Relaxed structures from a DFT study of SiH2Cl2 adsorbed on Ge(100)-(2×1), with one H on each dimer atom

They can include metastable forms and reference structures, such as a clean host or a free molecule. Learned potentials proposed many of the starting structures, and made any amorphous part.

A slab (Cl2Ge56H26Si), relaxed in r2SCAN+rVV10 with the first 32 atoms held:
85
Lattice="11.3135 0 0 0 11.3135 0 0 0 32" pbc="T T F"
H 3.677 0.849 5.007
H 9.331 0.846 5
H 4.808 1.98 5.007
H 10.467 1.982 5
H 0.846 3.674 5
H 6.505 3.677 5.007
H 1.982 4.811 5
H 7.637 4.808 5.007
H 3.674 6.503 5
H 9.334 6.505 5.007
H 4.811 7.639 5
H 10.465 7.637 5.007
H 0.849 9.334 5.007
H 6.503 9.331 5
H 1.98 10.465 5.007
H 7.639 10.467 5
Ge 2.828 0 5.937
Ge 8.485 0 5.937
Ge 0 2.828 5.937
Ge 5.657 2.828 5.937
Ge 2.828 5.657 5.937
Ge 8.485 5.657 5.937
Ge 0 8.485 5.937
Ge 5.657 8.485 5.937
Ge 1.414 1.414 7.352
Ge 7.071 1.414 7.352
Ge 4.243 4.243 7.352
Ge 9.899 4.243 7.352
Ge 1.414 7.071 7.352
Ge 7.071 7.071 7.352
Ge 4.243 9.899 7.352
Ge 9.899 9.899 7.352
Ge 11.293 0.023 8.757
Ge 8.509 2.807 8.757
Ge 2.806 2.851 8.759
Ge 0.023 5.633 8.76
Ge 5.634 5.678 8.757
Ge 2.85 8.461 8.757
Ge 8.464 8.506 8.758
Ge 5.678 11.292 8.758
Ge 4.242 1.415 10.085
Ge 7.071 4.242 10.081
Ge 9.901 7.069 10.085
Ge 1.415 9.899 10.081
Ge 9.909 1.423 10.252
Ge 1.415 4.242 10.26
Ge 4.234 7.061 10.252
Ge 7.071 9.899 10.25
Ge 2.825 0 11.445
Ge 5.656 2.831 11.445
Ge 8.486 5.652 11.444
Ge 0.004 8.484 11.444
Ge 8.494 0.007 11.696
Ge 0.006 2.832 11.729
Ge 2.824 5.65 11.729
Ge 5.65 8.476 11.696
Ge 1.505 1.33 13.018
Ge 7.003 1.497 12.985
Ge 4.327 4.152 13.019
Ge 9.816 4.33 13.017
Ge 7.141 6.987 12.986
Ge 1.327 7.155 13.017
Ge 9.984 9.83 12.986
Ge 4.16 9.967 12.985
Ge 5.159 0.498 14.231
Ge 8.987 7.984 14.232
Ge 3.403 2.254 14.259
Ge 7.951 3.357 14.263
Ge 6.192 5.127 14.263
Ge 10.743 6.227 14.253
Ge 2.301 9.02 14.263
Ge 0.53 10.778 14.263
H 5.536 0.122 15.675
H 3.097 2.56 15.731
H 8.314 2.972 15.707
H 5.831 5.514 15.707
H 11.051 5.919 15.725
H 8.614 8.358 15.678
H 2.686 8.657 15.707
H 0.144 11.14 15.707
Cl 0.221 3.032 16.392
Cl 2.625 5.433 16.39
Si 1.356 4.3 17.528
H 0.446 5.212 18.242
H 2.177 3.479 18.434

A slab (Cl2Ge56H26Si), relaxed in r2SCAN+rVV10 with the first 32 atoms held:
85
Lattice="11.3135 0 0 0 11.3135 0 0 0 32" pbc="T T F"
H 3.677 0.849 5.007
H 9.331 0.846 5
H 4.808 1.98 5.007
H 10.467 1.982 5
H 0.846 3.674 5
H 6.505 3.677 5.007
H 1.982 4.811 5
H 7.637 4.808 5.007
H 3.674 6.503 5
H 9.334 6.505 5.007
H 4.811 7.639 5
H 10.465 7.637 5.007
H 0.849 9.334 5.007
H 6.503 9.331 5
H 1.98 10.465 5.007
H 7.639 10.467 5
Ge 2.828 0 5.937
Ge 8.485 0 5.937
Ge 0 2.828 5.937
Ge 5.657 2.828 5.937
Ge 2.828 5.657 5.937
Ge 8.485 5.657 5.937
Ge 0 8.485 5.937
Ge 5.657 8.485 5.937
Ge 1.414 1.414 7.352
Ge 7.071 1.414 7.352
Ge 4.243 4.243 7.352
Ge 9.899 4.243 7.352
Ge 1.414 7.071 7.352
Ge 7.071 7.071 7.352
Ge 4.243 9.899 7.352
Ge 9.899 9.899 7.352
Ge 11.293 0.023 8.757
Ge 8.509 2.808 8.757
Ge 2.805 2.851 8.759
Ge 0.023 5.634 8.76
Ge 5.633 5.678 8.757
Ge 2.849 8.462 8.757
Ge 8.464 8.506 8.758
Ge 5.678 11.292 8.758
Ge 4.241 1.415 10.085
Ge 7.071 4.243 10.081
Ge 9.9 7.07 10.085
Ge 1.414 9.899 10.081
Ge 7.071 9.899 10.25
Ge 9.909 1.423 10.252
Ge 1.414 4.242 10.26
Ge 4.233 7.062 10.252
Ge 2.825 0.001 11.445
Ge 5.656 2.832 11.445
Ge 8.486 5.653 11.445
Ge 0.004 8.484 11.445
Ge 8.493 0.008 11.696
Ge 0.005 2.834 11.729
Ge 2.823 5.652 11.729
Ge 5.649 8.477 11.696
Ge 1.503 1.33 13.018
Ge 7.002 1.497 12.985
Ge 4.327 4.154 13.018
Ge 9.815 4.332 13.018
Ge 7.14 6.988 12.986
Ge 1.325 7.155 13.018
Ge 9.982 9.831 12.985
Ge 4.16 9.968 12.985
Ge 5.157 0.499 14.231
Ge 8.985 7.986 14.232
Ge 3.401 2.256 14.256
Ge 7.95 3.357 14.263
Ge 6.192 5.128 14.263
Ge 10.741 6.229 14.257
Ge 2.3 9.02 14.263
Ge 0.529 10.779 14.263
H 5.532 0.125 15.677
H 3.094 2.563 15.728
H 8.312 2.972 15.707
H 5.83 5.513 15.708
H 11.048 5.923 15.729
H 8.61 8.361 15.677
H 2.685 8.658 15.707
H 0.144 11.141 15.708
Cl 0.214 3.044 16.406
Cl 2.614 5.444 16.407
Si 1.438 4.22 17.548
H 2.322 3.336 18.326
H 0.588 5.071 18.397

A slab (Cl2Ge56H26Si), relaxed in r2SCAN+rVV10 with the first 32 atoms held:
85
Lattice="11.3135 0 0 0 11.3135 0 0 0 32" pbc="T T F"
H 3.677 0.849 5.007
H 9.331 0.846 5
H 4.808 1.98 5.007
H 10.467 1.982 5
H 0.846 3.674 5
H 6.505 3.677 5.007
H 1.982 4.811 5
H 7.637 4.808 5.007
H 3.674 6.503 5
H 9.334 6.505 5.007
H 4.811 7.639 5
H 10.465 7.637 5.007
H 0.849 9.334 5.007
H 6.503 9.331 5
H 1.98 10.465 5.007
H 7.639 10.467 5
Ge 2.828 0 5.937
Ge 8.485 0 5.937
Ge 0 2.828 5.937
Ge 5.657 2.828 5.937
Ge 2.828 5.657 5.937
Ge 8.485 5.657 5.937
Ge 0 8.485 5.937
Ge 5.657 8.485 5.937
Ge 1.414 1.414 7.352
Ge 7.071 1.414 7.352
Ge 4.243 4.243 7.352
Ge 9.899 4.243 7.352
Ge 1.414 7.071 7.352
Ge 7.071 7.071 7.352
Ge 4.243 9.899 7.352
Ge 9.899 9.899 7.352
Ge 11.29 0.022 8.757
Ge 8.507 2.806 8.757
Ge 2.806 2.851 8.758
Ge 0.021 5.635 8.758
Ge 5.635 5.68 8.757
Ge 2.851 8.464 8.757
Ge 8.463 8.507 8.76
Ge 5.679 11.291 8.759
Ge 4.242 1.414 10.084
Ge 7.071 4.243 10.081
Ge 9.899 7.071 10.087
Ge 1.413 9.898 10.08
Ge 9.894 1.41 10.252
Ge 1.413 4.242 10.253
Ge 4.247 7.076 10.252
Ge 7.071 9.899 10.257
Ge 2.824 0 11.442
Ge 5.659 2.828 11.443
Ge 8.482 5.655 11.447
Ge 0.001 8.487 11.446
Ge 11.307 2.825 11.707
Ge 2.832 5.661 11.704
Ge 5.66 8.486 11.721
Ge 8.484 11.311 11.721
Ge 1.486 1.33 12.995
Ge 6.989 1.501 13.008
Ge 4.327 4.169 12.99
Ge 9.813 4.317 12.998
Ge 7.156 6.986 13.012
Ge 1.339 7.153 12.996
Ge 9.983 9.813 13.01
Ge 4.156 9.985 13.003
Ge 5.098 0.559 14.242
Ge 3.339 2.319 14.242
Ge 10.798 6.171 14.249
Ge 7.952 3.362 14.27
Ge 6.183 5.124 14.267
Ge 9.039 7.932 14.257
Ge 2.296 9.016 14.263
Ge 0.53 10.783 14.268
H 6.094 8.919 15.587
H 5.436 0.225 15.706
H 2.971 2.688 15.689
H 8.331 2.983 15.711
H 5.789 5.496 15.704
H 11.173 5.798 15.693
H 8.707 8.28 15.714
H 2.679 8.634 15.705
H 0.157 11.162 15.711
Si 6.212 9.225 17.026
Cl 7.719 10.579 17.311
H 4.97 9.775 17.595
Cl 6.659 7.493 18.012
